Relaxed surfaces of CdZn15 (P-6m2)

Miller indices refer to the conventional cell with roughly a = 5.2 Å, c = 9.8 Å. A slab's termination, or an adsorbate's site, needn't be the most stable one. Unless it was free, the lattice is the bulk crystal's, which may come from another functional.

A (0001) slab (2 Cd and 30 Zn atoms), relaxed in r2SCAN+rVV10 with the first 16 atoms held:
32
Lattice="5.2738 0 0 -2.6369 4.5672 0 0 0 31.4013" pbc="T T F"
Zn 1.327 0.766 11.96
Zn 3.947 0.766 11.96
Zn 2.637 3.035 11.96
Zn 0 3.045 12.062
Cd 0 0 14.488
Zn 2.637 0.007 14.488
Zn 1.325 2.28 14.488
Zn 3.949 2.28 14.488
Zn 0 3.045 16.914
Zn 1.327 0.766 17.015
Zn 3.947 0.766 17.015
Zn 2.637 3.035 17.015
Zn 0 0 19.349
Zn -1.31 2.288 19.349
Zn 1.31 2.288 19.349
Zn 0 4.558 19.349
Zn 1.317 0.76 7.297
Zn 3.957 0.76 7.297
Zn 0 3.045 7.291
Zn 2.637 3.046 7.297
Zn 0 0 9.682
Zn -1.313 2.286 9.673
Zn 1.313 2.286 9.673
Zn 0 4.562 9.673
Zn 1.314 0.758 21.651
Zn 3.96 0.758 21.651
Zn 0 3.045 21.7
Zn 2.637 3.05 21.651
Zn 2.637 0.003 24.02
Zn 1.321 2.282 24.02
Zn 3.953 2.282 24.02
Cd 0 0 24.509

A (10-10) slab (3 Cd and 45 Zn atoms), relaxed in r2SCAN+rVV10 with the first 16 atoms held:
48
Lattice="5.2738 0 0 0 9.7236 0 0 0 26.5687" pbc="T T F"
Zn 0 2.426 11.757
Zn 2.637 2.528 11.767
Zn 2.637 7.196 11.767
Zn 0 7.298 11.757
Zn 1.325 0 12.522
Zn 3.949 0 12.522
Zn 1.31 4.862 12.514
Zn 3.964 4.862 12.514
Zn 1.327 2.528 14.036
Zn 3.947 2.528 14.036
Zn 1.327 7.196 14.036
Zn 3.947 7.196 14.036
Cd 0 0 14.802
Zn 2.637 0 14.795
Zn 0 4.862 14.802
Zn 2.637 4.862 14.811
Zn 1.306 0 7.348
Zn 3.968 0 7.348
Zn 0 2.371 7.309
Zn 2.637 2.365 7.311
Zn 0 7.353 7.309
Zn 2.637 7.359 7.311
Zn 1.318 4.862 7.669
Zn 3.955 4.862 7.669
Zn 1.308 2.561 9.56
Zn 3.965 2.561 9.56
Zn 1.308 7.162 9.56
Zn 3.965 7.162 9.56
Zn 0 0 10.041
Cd 2.637 0 9.967
Zn 0 4.862 10.165
Zn 2.637 4.862 10.159
Zn 2.637 2.407 16.445
Zn 2.637 7.317 16.445
Zn 0 2.481 16.473
Zn 0 7.243 16.473
Zn 1.325 4.862 16.981
Zn 3.949 4.862 16.981
Zn 1.345 0 17.102
Zn 3.928 0 17.102
Zn 1.312 2.507 18.89
Zn 3.962 2.507 18.89
Zn 1.312 7.217 18.89
Zn 3.962 7.217 18.89
Zn 0 4.862 19.249
Zn 2.637 4.862 19.242
Zn 0 0 19.314
Cd 2.637 0 19.625

A (11-23) slab (6 Cd and 90 Zn atoms), relaxed in r2SCAN+rVV10 with the first 36 atoms held:
96
Lattice="9.1344 0 0 4.5672 12.535 0 0 0 26.6014" pbc="T T F"
Zn 3.045 2.333 11.23
Zn 7.602 2.254 11.165
Zn 5.333 8.677 11.281
Zn 9.901 8.666 11.294
Zn 6.847 5.043 11.743
Zn 2.28 5.05 11.733
Zn 4.558 11.314 11.738
Zn 9.134 11.314 11.738
Zn 0.766 1.416 12.195
Zn 5.333 1.427 12.181
Zn 7.612 7.761 12.246
Zn 3.035 7.84 12.31
Zn 4.574 4.215 12.761
Cd 9.134 4.215 12.761
Zn 6.856 10.477 12.767
Zn 11.423 10.487 12.754
Zn 3.035 0.59 13.211
Zn 7.612 0.669 13.275
Zn 5.333 7.002 13.34
Zn 9.901 7.013 13.326
Zn 2.28 3.379 13.788
Zn 6.847 3.386 13.778
Zn 4.567 9.65 13.783
Zn 9.125 9.65 13.783
Zn 5.333 12.298 14.227
Zn 9.901 12.287 14.24
Zn 3.045 6.096 14.291
Zn 7.602 6.175 14.356
Cd 4.567 2.55 14.806
Zn 9.142 2.55 14.806
Zn 6.856 8.823 14.8
Zn 11.423 8.813 14.812
Zn 7.612 11.54 15.32
Zn 12.169 11.461 15.256
Zn 5.333 5.349 15.372
Zn 9.901 5.338 15.385
Zn 7.715 0.975 7.639
Zn 3.133 0.975 7.677
Zn 0.867 2.177 7.833
Zn 5.544 12.16 7.765
Zn 10.119 12.173 7.786
Zn 5.45 2.175 7.915
Zn 3.213 5.903 8.088
Zn 5.489 7.208 8.142
Zn 3.309 8.476 8.088
Zn 7.681 8.482 8.139
Zn 5.471 4.694 8.217
Cd 10.048 7.299 8.159
Zn 7.782 11.084 8.262
Zn 12.378 11.081 8.263
Zn 10.042 4.698 8.384
Zn 3.162 3.385 8.45
Zn 7.727 3.369 8.519
Zn 7.676 5.923 8.57
Zn 5.477 9.736 8.633
Zn 10.005 9.864 8.829
Zn 4.448 0.62 9.902
Zn 9.023 0.577 9.883
Zn 9.955 3.149 10.316
Zn 5.366 3.268 10.377
Zn 7.59 9.641 10.445
Zn 12.169 9.599 10.416
Cd 4.526 6.077 10.604
Zn 6.747 12.201 10.579
Zn 11.317 12.168 10.57
Zn 9.122 6.058 10.732
Zn 2.159 1.55 15.746
Zn 6.966 1.542 15.769
Zn 9.035 7.932 15.926
Zn 4.464 7.912 15.958
Zn 7.644 4.337 16.139
Zn 5.301 10.46 16.097
Zn 9.871 10.483 16.117
Zn 3.011 4.422 16.158
Zn 11.319 6.999 16.646
Zn 6.753 6.995 16.667
Zn 7.693 10.245 17.787
Zn 12.308 10.263 17.797
Zn 3.143 0.259 17.853
Zn 5.421 1.599 17.874
Zn 9.959 4.226 17.882
Zn 7.713 0.254 17.997
Zn 3.23 2.809 18.027
Zn 7.654 2.819 18.166
Zn 10.071 8.922 18.213
Zn 5.494 8.959 18.283
Cd 0.856 1.612 18.42
Zn 5.455 11.514 18.443
Zn 5.429 4.067 18.498
Zn 3.152 5.323 18.645
Zn 7.699 5.339 18.636
Cd 9.983 11.584 18.726
Zn 3.259 7.885 18.786
Zn 7.829 7.888 18.809
Zn 5.422 6.544 18.902
Zn 9.991 6.532 18.915

A (30-31) slab (7 Cd and 105 Zn atoms), relaxed in r2SCAN+rVV10 with the first 48 atoms held:
112
Lattice="5.2738 0 0 2.6369 29.5262 0 0 0 25.2698" pbc="T T F"
Zn 1.31 3.744 10.559
Zn 3.964 3.744 10.559
Cd 2.637 18.507 10.564
Zn 5.274 18.508 10.557
Zn 5.274 11.061 10.939
Zn 3.964 25.734 10.92
Zn 6.584 25.734 10.92
Zn 2.637 11.161 10.965
Zn 1.325 8.546 11.32
Zn 3.949 8.546 11.32
Zn 2.637 23.31 11.316
Zn 5.274 23.308 11.325
Zn 1.327 1.203 11.702
Zn 3.947 1.203 11.702
Zn 2.637 15.772 11.687
Zn 5.274 15.874 11.693
Zn 1.31 13.351 12.063
Zn 3.964 13.351 12.063
Cd 2.637 28.113 12.068
Zn 5.274 28.114 12.061
Zn 1.327 5.815 12.424
Zn 3.947 5.815 12.424
Zn 5.274 20.668 12.443
Zn 2.637 20.767 12.469
Zn 2.637 3.389 12.83
Zn 5.274 3.39 12.82
Zn 3.949 18.153 12.824
Zn 6.598 18.153 12.824
Zn 1.327 10.81 13.206
Zn 3.947 10.81 13.206
Zn 2.637 25.379 13.191
Zn 5.274 25.481 13.197
Zn 2.637 8.195 13.565
Cd 5.274 8.194 13.572
Zn 3.964 22.957 13.568
Zn 6.584 22.957 13.568
Zn 2.637 0.748 13.947
Zn 3.947 15.421 13.928
Zn 6.601 15.421 13.928
Zn 5.274 0.847 13.973
Zn 2.637 12.995 14.334
Zn 5.274 12.997 14.324
Zn 3.949 27.759 14.328
Zn 6.598 27.759 14.328
Zn 5.274 5.459 14.695
Zn 2.637 5.561 14.701
Zn 3.947 20.416 14.71
Zn 6.601 20.416 14.71
Cd 5.273 29.469 6.791
Zn 2.637 29.513 7.124
Zn 2.637 20.952 7.997
Zn 5.274 20.977 7.986
Zn 1.31 6.708 8.074
Zn 3.963 6.706 8.077
Zn 1.321 2.113 8.24
Zn 3.953 2.113 8.242
Zn 6.565 18.749 8.171
Zn 3.983 18.752 8.171
Zn 2.637 4.381 8.292
Zn 5.273 4.396 8.27
Cd 2.637 9.152 8.285
Zn 3.955 23.203 8.472
Zn 6.594 23.201 8.457
Zn 2.636 25.403 8.642
Zn 5.275 25.412 8.634
Zn 3.949 27.656 8.646
Zn 6.598 27.657 8.637
Zn 1.309 11.585 8.747
Zn 3.966 11.582 8.746
Zn 5.275 9.05 8.804
Zn 3.967 16.142 9.351
Zn 6.579 16.145 9.351
Zn 2.637 13.784 9.584
Zn 5.273 13.776 9.571
Zn 2.637 0.169 9.743
Zn 5.274 0.263 9.714
Zn 2.636 6.328 10.325
Zn 5.274 6.364 10.327
Zn 3.965 21.157 10.306
Zn 6.582 21.156 10.305
Zn 1.327 2.965 14.938
Zn 3.947 2.957 14.935
Zn 2.637 17.556 15.031
Cd 5.275 17.977 15.194
Zn 3.954 25.03 15.618
Zn 6.591 25.034 15.588
Zn 2.635 10.659 15.697
Zn 5.272 10.661 15.717
Zn 2.636 22.752 15.924
Zn 5.274 22.763 15.917
Zn 1.333 8.504 16.078
Zn 3.936 8.503 16.075
Zn 2.637 14.948 16.338
Zn 5.274 14.938 16.357
Zn 1.317 0.014 16.457
Zn 2.653 27.093 16.512
Zn 5.256 27.095 16.51
Zn 1.32 12.705 16.633
Zn 3.953 12.705 16.633
Cd 6.592 29.411 17.042
Zn 2.625 2.231 17.108
Zn 5.287 2.23 17.11
Zn 1.318 4.492 17.142
Zn 3.954 4.492 17.111
Zn 2.634 6.639 17.181
Zn 5.272 6.644 17.154
Zn 3.959 21.082 17.33
Zn 6.587 21.083 17.331
Zn 3.947 16.851 17.438
Zn 6.6 16.85 17.438
Zn 2.636 18.981 17.812
Zn 5.274 18.993 17.913

A (20-21) slab (5 Cd and 75 Zn atoms), relaxed in r2SCAN+rVV10 with the first 32 atoms held:
80
Lattice="5.2738 0 0 2.6369 19.9763 0 0 0 25.682" pbc="T T F"
Zn 2.637 3.689 10.711
Zn 5.274 3.687 10.72
Zn 3.947 13.678 10.706
Zn 6.6 13.678 10.706
Zn 5.274 0.969 11.636
Zn 2.637 1.066 11.669
Zn 3.964 11.058 11.655
Zn 6.584 11.058 11.655
Cd 2.637 8.422 11.823
Zn 5.274 8.423 11.816
Zn 3.961 18.409 11.826
Zn 6.586 18.409 11.826
Zn 2.637 5.611 12.736
Zn 3.964 15.602 12.722
Zn 6.584 15.602 12.722
Zn 5.274 5.712 12.75
Zn 1.31 3.168 12.93
Zn 3.964 3.168 12.93
Zn 2.637 13.155 12.934
Zn 5.274 13.153 12.943
Zn 1.327 0.548 13.878
Zn 3.947 0.548 13.878
Zn 5.274 10.435 13.859
Zn 2.637 10.532 13.892
Zn 1.325 7.899 14.049
Zn 3.949 7.899 14.049
Cd 2.637 17.888 14.046
Zn 5.274 17.89 14.039
Zn 1.327 5.092 14.945
Zn 3.947 5.092 14.945
Zn 2.637 15.077 14.96
Zn 5.274 15.178 14.973
Zn 1.298 1.023 6.882
Zn 3.974 1.023 6.882
Zn 2.637 3.086 7.62
Zn 5.273 3.102 7.722
Zn 2.636 18.948 7.801
Zn 1.323 5.24 8.059
Zn 3.953 5.241 8.056
Zn 6.622 16.7 8.349
Zn 3.925 16.7 8.35
Cd 5.273 19.088 8.36
Zn 2.636 14.465 8.555
Zn 5.273 14.496 8.571
Zn 2.638 7.407 8.7
Zn 5.274 7.41 8.71
Zn 1.314 9.564 9.172
Zn 3.96 9.565 9.171
Zn 2.637 11.788 9.35
Zn 5.274 11.805 9.353
Zn 1.316 1.576 9.534
Zn 3.957 1.576 9.534
Zn 1.311 6.088 10.614
Zn 3.962 6.086 10.614
Zn 5.274 16.462 10.626
Zn 2.637 16.399 10.66
Zn 2.637 2.492 15.099
Zn 5.275 2.512 15.11
Zn 3.964 12.709 15.072
Zn 6.584 12.714 15.073
Zn 3.986 17.041 16.173
Zn 6.561 17.042 16.173
Zn 2.632 7.916 16.307
Zn 3.944 10.213 16.291
Zn 6.6 10.214 16.293
Cd 5.268 7.825 16.677
Zn 2.642 5.395 17.224
Zn 5.279 5.25 17.295
Zn 2.637 12.235 17.335
Zn 5.273 12.234 17.33
Zn 2.638 0.936 17.391
Zn 5.276 0.952 17.381
Zn 1.342 3.16 17.375
Zn 3.938 3.16 17.375
Zn 3.943 14.482 17.415
Zn 6.603 14.483 17.413
Zn 3.949 18.87 18.061
Zn 6.601 18.871 18.063
Zn 2.637 16.636 18.389
Cd 5.273 16.548 18.798

A (11-20) slab (4 Cd and 60 Zn atoms), relaxed in r2SCAN+rVV10:
64
Lattice="9.1344 0 0 0 9.7236 0 0 0 24.9439" pbc="T T F"
Zn 1.973 0 7.42
Zn 0.814 2.413 7.426
Zn 2.139 4.862 7.434
Zn 0.814 7.311 7.426
Zn 8.684 0 7.91
Cd 4.521 0 8.255
Zn 8.932 4.862 8.279
Zn 3.139 2.53 8.365
Zn 3.139 7.193 8.365
Zn 7.737 2.392 8.619
Zn 4.42 4.862 8.615
Zn 7.737 7.332 8.619
Zn 6.745 0 9.619
Zn 5.402 2.493 9.639
Zn 6.775 4.862 9.596
Zn 5.402 7.231 9.639
Zn 2.335 0 9.954
Zn 0.924 2.564 9.993
Zn 2.228 4.862 10.048
Zn 0.924 7.16 9.993
Cd 9.064 0 10.927
Zn 3.194 2.39 11.125
Zn 9.067 4.862 11.092
Zn 3.194 7.334 11.125
Zn 4.585 0 11.174
Zn 7.703 2.521 11.189
Zn 4.529 4.862 11.219
Zn 7.703 7.203 11.189
Zn 6.82 4.862 12.347
Zn 6.813 0 12.403
Zn 5.442 2.47 12.38
Zn 5.442 7.254 12.38
Zn 2.246 0 12.541
Zn 0.875 2.47 12.564
Zn 2.253 4.862 12.597
Zn 0.875 7.254 12.564
Zn 9.096 4.862 13.725
Zn 0.017 0 13.77
Zn 7.761 2.39 13.819
Zn 3.136 2.521 13.755
Zn 3.136 7.203 13.755
Zn 7.761 7.334 13.819
Zn 4.499 4.862 13.852
Cd 4.497 0 14.017
Zn 6.796 4.862 14.896
Zn 6.902 0 14.99
Zn 5.491 2.564 14.951
Zn 5.491 7.16 14.951
Zn 2.178 0 15.325
Zn 0.835 2.493 15.305
Zn 2.208 4.862 15.347
Zn 0.835 7.231 15.305
Zn 3.17 2.392 16.325
Zn 8.987 4.862 16.329
Zn 3.17 7.332 16.325
Zn 7.706 2.53 16.579
Zn 7.706 7.193 16.579
Cd 9.088 0 16.689
Zn 4.365 4.862 16.664
Zn 4.117 0 17.033
Zn 6.54 0 17.524
Zn 5.382 2.413 17.518
Zn 6.706 4.862 17.51
Zn 5.382 7.311 17.518

A (10-11) slab (3 Cd and 45 Zn atoms), relaxed in r2SCAN+rVV10 with the first 20 atoms held:
48
Lattice="5.2738 0 0 2.6369 10.7428 0 0 0 26.7381" pbc="T T F"
Zn 1.31 4.897 11.28
Zn 3.964 4.897 11.28
Zn 2.637 10.35 11.324
Zn 5.274 10.438 11.376
Zn 1.31 1.49 13.044
Zn 3.964 1.49 13.044
Cd 2.637 6.859 13.048
Zn 5.274 6.862 13.042
Zn 2.637 3.92 13.361
Zn 5.274 4.016 13.395
Zn 3.964 9.473 13.43
Zn 6.584 9.473 13.43
Zn 2.637 0.513 15.124
Zn 5.274 0.517 15.115
Zn 3.949 5.887 15.119
Zn 6.598 5.887 15.119
Zn 1.327 2.955 15.414
Zn 3.947 2.955 15.414
Zn 5.274 8.408 15.458
Zn 2.637 8.496 15.51
Zn 2.637 2.5 8.202
Zn 5.273 2.513 8.214
Zn 1.326 4.648 8.301
Zn 3.947 4.648 8.301
Cd 5.274 9.006 8.378
Zn 2.637 9.112 8.835
Zn 1.317 0.591 9.198
Zn 3.957 0.591 9.197
Zn 2.637 6.51 9.382
Zn 5.273 6.41 9.481
Zn 2.637 2.49 10.966
Zn 5.274 2.482 10.979
Zn 3.988 8.077 10.993
Zn 6.559 8.077 10.994
Zn 3.956 10.253 17.075
Zn 6.591 10.253 17.074
Zn 2.636 1.786 17.395
Zn 5.273 1.817 17.403
Zn 2.637 5.484 17.514
Cd 5.274 5.452 17.563
Zn 3.928 7.768 17.884
Zn 6.618 7.768 17.887
Zn 1.356 3.53 18.802
Zn 3.918 3.53 18.801
Zn 2.635 9.522 19.327
Zn 5.272 9.513 19.304
Zn 1.315 0.972 19.593
Zn 3.954 0.97 19.594

A (21-30) slab (6 Cd and 90 Zn atoms), relaxed in r2SCAN+rVV10 with the first 40 atoms held:
96
Lattice="9.7236 0 0 0 13.9531 0 0 0 25.8879" pbc="T T F"
Cd 0 0.997 10.921
Zn 4.862 0.997 10.921
Zn 0 7.978 10.926
Zn 4.862 7.967 10.914
Zn 2.528 4.977 11.489
Zn 7.196 4.977 11.489
Zn 2.426 11.96 11.496
Zn 7.298 11.96 11.496
Zn 0 3.491 11.777
Zn 4.862 3.485 11.793
Zn 0 10.458 11.785
Zn 4.862 10.474 11.782
Zn 2.528 0.495 12.369
Zn 7.196 0.495 12.369
Zn 2.528 7.485 12.358
Zn 7.196 7.485 12.358
Cd 0 5.98 12.647
Zn 4.862 5.98 12.647
Zn 4.862 12.95 12.64
Zn 0 12.961 12.652
Zn 2.426 2.99 13.223
Zn 7.298 2.99 13.223
Zn 2.528 9.96 13.215
Zn 7.196 9.96 13.215
Zn 0 1.488 13.512
Zn 4.862 1.504 13.508
Zn 0 8.474 13.504
Zn 4.862 8.468 13.519
Zn 2.528 5.478 14.095
Zn 7.196 5.478 14.095
Zn 2.528 12.468 14.084
Zn 7.196 12.468 14.084
Zn 0 3.991 14.379
Zn 4.862 3.98 14.366
Cd 0 10.963 14.373
Zn 4.862 10.963 14.373
Zn 2.528 0.99 14.941
Zn 7.196 0.99 14.941
Zn 2.426 7.973 14.949
Zn 7.298 7.973 14.949
Zn 2.39 13.544 7.41
Zn 7.334 13.544 7.41
Zn 0 12.35 7.632
Zn 4.862 12.253 7.639
Zn 0 0.899 7.725
Zn 4.862 0.785 8.038
Zn 2.385 2.048 8.176
Zn 7.339 2.048 8.176
Zn 0 3.213 8.804
Zn 2.511 11.403 8.775
Zn 7.212 11.403 8.775
Zn 4.862 3.148 8.98
Zn 2.398 4.482 8.973
Zn 7.326 4.482 8.973
Cd 0 9.918 9.006
Zn 4.862 10.123 9.241
Zn 0 5.606 9.716
Zn 4.862 5.584 9.837
Zn 2.375 6.923 9.823
Zn 7.349 6.923 9.823
Zn 2.57 13.95 9.892
Zn 7.154 13.95 9.892
Zn 0 12.453 10.148
Zn 4.862 12.564 10.171
Zn 2.514 9.427 10.463
Zn 7.209 9.427 10.463
Zn 2.553 2.497 10.726
Zn 7.171 2.497 10.726
Zn 4.862 6.487 15.139
Zn 0 6.492 15.249
Zn 0 13.499 15.331
Zn 4.862 13.529 15.441
Zn 2.579 10.35 15.719
Zn 7.145 10.35 15.719
Zn 2.493 3.442 15.981
Zn 7.231 3.442 15.981
Zn 0 8.923 16.038
Zn 4.862 8.953 15.969
Zn 4.862 2.076 16.07
Cd 0 1.967 16.341
Zn 2.388 12.866 16.601
Zn 7.335 12.866 16.601
Zn 0 4.529 16.921
Zn 4.862 4.522 16.91
Zn 2.496 5.901 16.851
Zn 7.227 5.901 16.851
Zn 4.862 11.65 17.129
Zn 0 11.89 17.345
Zn 4.862 6.982 17.706
Zn 2.51 8.344 17.744
Zn 7.214 8.344 17.744
Cd 0 6.94 18.045
Zn 2.387 10.832 18.2
Zn 7.337 10.832 18.2
Zn 4.862 9.513 18.448
Zn 0 9.647 18.445

A (20-23) slab (6 Cd and 90 Zn atoms), relaxed in r2SCAN+rVV10 with the first 40 atoms held:
96
Lattice="5.2738 0 0 2.6369 23.7893 0 0 0 25.5687" pbc="T T F"
Zn 2.637 2.369 10.924
Zn 3.947 14.272 10.911
Zn 6.601 14.272 10.911
Zn 5.274 2.458 10.974
Cd 2.637 5.318 11.127
Zn 5.274 5.322 11.121
Zn 3.949 17.211 11.13
Zn 6.598 17.211 11.13
Zn 5.274 19.635 11.902
Zn 1.31 7.826 11.957
Zn 3.964 7.826 11.957
Zn 2.637 19.712 11.969
Zn 1.327 10.611 12.056
Zn 3.947 10.611 12.056
Zn 2.637 22.503 12.06
Zn 5.274 22.497 12.068
Zn 1.327 1.063 12.778
Zn 3.947 1.063 12.778
Zn 5.274 12.949 12.79
Zn 2.637 13.038 12.841
Zn 1.325 4.001 12.997
Zn 3.949 4.001 12.997
Zn 2.637 15.902 12.988
Cd 5.274 15.898 12.994
Zn 5.274 6.425 13.769
Zn 2.637 6.502 13.835
Zn 3.947 18.405 13.823
Zn 6.601 18.405 13.823
Zn 2.637 9.293 13.927
Zn 5.274 9.287 13.935
Zn 3.964 21.19 13.923
Zn 6.584 21.19 13.923
Zn 1.31 11.642 14.645
Zn 3.964 11.642 14.645
Zn 2.637 23.528 14.657
Zn 5.274 23.617 14.708
Zn 2.637 2.692 14.855
Cd 5.274 2.688 14.861
Zn 3.961 14.58 14.863
Zn 6.586 14.58 14.863
Cd 5.274 8.616 7.066
Zn 2.636 8.709 7.408
Zn 3.966 20.218 7.586
Zn 6.571 20.218 7.586
Zn 2.642 1.049 8.061
Zn 5.278 1.042 8.064
Zn 2.637 5.252 8.211
Zn 1.324 10.834 8.188
Zn 3.948 10.834 8.188
Zn 3.974 13.502 8.246
Zn 6.576 13.501 8.246
Zn 2.63 22.305 8.24
Zn 5.267 22.321 8.182
Zn 5.275 5.242 8.312
Zn 1.32 3.127 8.642
Zn 3.957 3.127 8.639
Cd 2.634 18.155 8.685
Zn 2.638 15.548 9.018
Zn 5.274 15.76 9.099
Zn 1.316 7.184 9.24
Zn 3.956 7.184 9.241
Zn 5.271 18.668 9.3
Zn 1.32 0.008 10.15
Zn 2.634 9.284 10.137
Zn 5.272 9.301 10.138
Zn 3.956 0.009 10.151
Zn 2.638 12.036 10.195
Zn 5.274 12.03 10.168
Zn 3.944 21.016 10.196
Zn 6.599 21.014 10.195
Zn 1.334 5.107 15.569
Zn 3.939 5.108 15.571
Zn 1.302 7.867 15.695
Zn 3.971 7.867 15.695
Zn 2.641 17.164 15.875
Zn 5.279 17.224 15.995
Zn 3.956 19.376 16.41
Zn 6.601 19.376 16.411
Zn 2.641 21.536 16.391
Zn 5.278 21.549 16.372
Zn 2.636 10.193 16.577
Zn 5.273 10.404 16.736
Zn 5.279 13.162 16.654
Zn 3.951 23.711 17.033
Zn 6.603 23.71 17.034
Cd 2.642 12.966 17.107
Zn 3.965 15.407 17.361
Zn 6.593 15.407 17.361
Zn 2.641 2.026 17.593
Zn 5.276 6.42 17.702
Zn 5.278 1.989 17.752
Zn 2.639 6.426 17.75
Zn 1.32 4.175 18.037
Zn 3.964 4.174 18.038
Zn 1.306 8.654 18.228
Zn 3.967 8.654 18.229

A (11-22) slab (5 Cd and 75 Zn atoms), relaxed in r2SCAN+rVV10 with the first 32 atoms held:
80
Lattice="9.1344 0 0 0 11.0617 0 0 0 24.9106" pbc="T T F"
Zn 3.035 2.554 10.674
Zn 7.612 2.643 10.723
Zn 2.28 5.402 10.726
Zn 6.847 5.407 10.715
Zn 3.045 8.166 10.718
Zn 2.288 10.931 10.728
Zn 6.856 10.939 10.713
Zn 7.602 8.255 10.767
Zn 0.766 1.929 11.826
Zn 5.333 1.921 11.841
Zn 0.007 4.776 11.88
Cd 4.567 4.776 11.88
Zn 0.766 7.622 11.933
Zn 5.333 7.631 11.918
Zn 0 10.307 11.88
Zn 4.558 10.307 11.88
Zn 7.602 1.297 12.992
Zn 3.045 1.386 13.041
Zn 6.847 4.144 13.044
Zn 2.28 4.15 13.033
Zn 7.612 6.908 13.036
Zn 2.288 9.682 13.031
Zn 6.856 9.674 13.046
Zn 3.035 6.998 13.085
Zn 5.333 0.672 14.144
Zn 0.766 0.664 14.159
Cd 0 3.519 14.197
Zn 4.574 3.519 14.197
Zn 0.766 6.373 14.236
Zn 4.567 9.05 14.197
Zn 9.125 9.05 14.197
Zn 5.333 6.365 14.251
Cd 4.986 7.555 7.202
Zn 0.435 7.656 7.321
Zn 0.447 4.665 7.356
Zn 7.306 6.077 7.418
Zn 0.404 1.999 7.494
Zn 4.955 1.993 7.463
Zn 0.434 10.363 7.46
Zn 5.008 10.365 7.494
Zn 4.996 4.754 7.558
Zn 2.668 0.641 7.686
Zn 7.241 0.655 7.703
Zn 7.298 3.371 7.7
Zn 2.685 8.997 7.717
Zn 2.726 3.362 7.791
Zn 2.58 6.113 7.826
Zn 7.355 8.973 7.788
Cd 9.102 6.232 9.577
Zn 4.518 0.594 9.682
Zn 9.074 0.618 9.679
Zn 5.414 3.31 9.652
Zn 0.817 3.375 9.703
Zn 4.525 6.281 9.659
Zn 0.811 9.001 9.684
Zn 5.376 8.959 9.678
Zn 6.733 2.611 15.174
Zn 2.354 2.651 15.248
Zn 3.093 5.506 15.178
Zn 7.614 5.64 15.236
Zn 2.231 8.345 15.231
Zn 6.804 8.335 15.237
Zn 3.114 11.019 15.213
Zn 7.67 11.011 15.217
Zn 4.958 5.594 17.113
Zn 0.337 2.713 17.175
Zn 0.343 5.561 17.178
Zn 0.314 8.286 17.204
Zn 7.271 4.111 17.298
Zn 4.894 8.284 17.259
Zn 0.336 10.993 17.318
Zn 4.922 10.968 17.305
Zn 2.528 1.246 17.416
Zn 7.22 1.3 17.386
Cd 4.844 2.752 17.388
Zn 2.534 4.2 17.376
Zn 2.601 6.902 17.365
Zn 7.177 6.94 17.44
Zn 2.626 9.642 17.43
Zn 7.207 9.66 17.442

A (21-30) slab (6 Cd and 90 Zn atoms), relaxed in r2SCAN+rVV10 with the first 40 atoms held:
96
Lattice="9.7236 0 0 0 13.9531 0 0 0 24.1749" pbc="T T F"
Cd 0 5.98 10.075
Zn 4.862 5.98 10.075
Zn 0 12.961 10.08
Zn 4.862 12.95 10.067
Zn 2.426 2.99 10.65
Zn 7.298 2.99 10.65
Zn 2.528 9.96 10.642
Zn 7.196 9.96 10.642
Zn 0 1.488 10.939
Zn 4.862 1.504 10.936
Zn 0 8.474 10.931
Zn 4.862 8.468 10.947
Zn 2.528 5.478 11.522
Zn 7.196 5.478 11.522
Zn 2.528 12.468 11.511
Zn 7.196 12.468 11.511
Zn 0 3.991 11.806
Zn 4.862 3.98 11.794
Cd 0 10.963 11.801
Zn 4.862 10.963 11.801
Zn 2.528 0.99 12.369
Zn 7.196 0.99 12.369
Zn 2.426 7.973 12.376
Zn 7.298 7.973 12.376
Zn 0 6.471 12.665
Zn 4.862 6.487 12.662
Zn 0 13.457 12.657
Zn 4.862 13.452 12.673
Zn 2.528 3.498 13.237
Zn 7.196 3.498 13.237
Zn 2.528 10.462 13.249
Zn 7.196 10.462 13.249
Cd 0 1.993 13.527
Zn 4.862 1.993 13.527
Zn 0 8.974 13.532
Zn 4.862 8.964 13.52
Zn 2.528 5.973 14.095
Zn 7.196 5.973 14.095
Zn 2.426 12.956 14.102
Zn 7.298 12.956 14.102
Zn 2.408 6.992 7.343
Zn 7.315 6.992 7.343
Zn 2.522 13.934 7.345
Zn 7.202 13.934 7.345
Cd 0 1.357 7.379
Zn 0 5.742 7.45
Zn 4.862 5.8 7.558
Zn 0 12.674 7.577
Zn 4.862 12.686 7.565
Zn 0 8.251 7.764
Zn 4.862 8.29 7.794
Zn 4.862 1.209 8.008
Zn 2.503 2.41 8.147
Zn 7.221 2.41 8.147
Zn 2.399 9.395 8.143
Zn 7.324 9.395 8.143
Zn 2.489 4.906 8.734
Zn 7.235 4.906 8.734
Zn 2.416 11.886 8.798
Zn 7.308 11.886 8.798
Zn 0 3.481 9.012
Zn 4.862 3.542 9.019
Zn 0 10.47 8.967
Zn 4.862 10.504 9.022
Zn 2.358 0.436 9.892
Zn 7.366 0.436 9.892
Zn 2.573 7.421 9.897
Zn 7.151 7.421 9.897
Zn 4.862 4.531 14.291
Zn 0 4.581 14.298
Zn 4.862 11.525 14.296
Zn 0 11.585 14.399
Zn 2.496 1.441 15.148
Zn 7.228 1.441 15.148
Zn 2.516 8.404 15.137
Zn 7.208 8.404 15.137
Zn 0 0.043 15.439
Zn 4.862 0.05 15.377
Zn 4.862 7.005 15.437
Cd 0 7.045 15.589
Zn 0 9.628 16.02
Zn 4.862 2.519 16.06
Zn 4.862 9.513 16.05
Zn 2.485 10.731 16.126
Zn 7.239 10.731 16.126
Zn 0 2.469 16.171
Zn 2.436 3.612 16.443
Zn 7.288 3.612 16.443
Zn 2.52 6.105 16.613
Zn 7.204 6.105 16.613
Zn 2.532 13.209 16.621
Zn 7.191 13.209 16.621
Zn 4.862 11.937 16.848
Zn 0 4.802 16.919
Zn 4.862 4.902 16.872
Cd 0 12.023 17.216
